Relaxed surfaces of Th2Te5 (Cmcm)

Miller indices refer to the conventional cell with roughly a = 4.4 Å, b = 43.4 Å, c = 4.4 Å. A slab's termination, or an adsorbate's site, needn't be the most stable one. Unless it was free, the lattice is the bulk crystal's, which may come from another functional.

A (010) slab (10 Te and 4 Th atoms), relaxed in r2SCAN+D4:
14
Lattice="4.61 0 0 0 4.5919 0 0 0 33.1013" pbc="T T F"
Te 2.305 1.148 7.801
Te 0 3.444 7.805
Th 2.305 3.444 10.028
Te 0 1.148 11.084
Te 2.305 3.444 13.348
Th 0 1.148 14.322
Te 2.305 1.148 16.546
Te 0 3.444 16.556
Th 2.305 3.444 18.779
Te 0 1.148 19.753
Te 2.305 3.444 22.018
Th 0 1.148 23.073
Te 2.305 1.148 25.296
Te 0 3.444 25.3
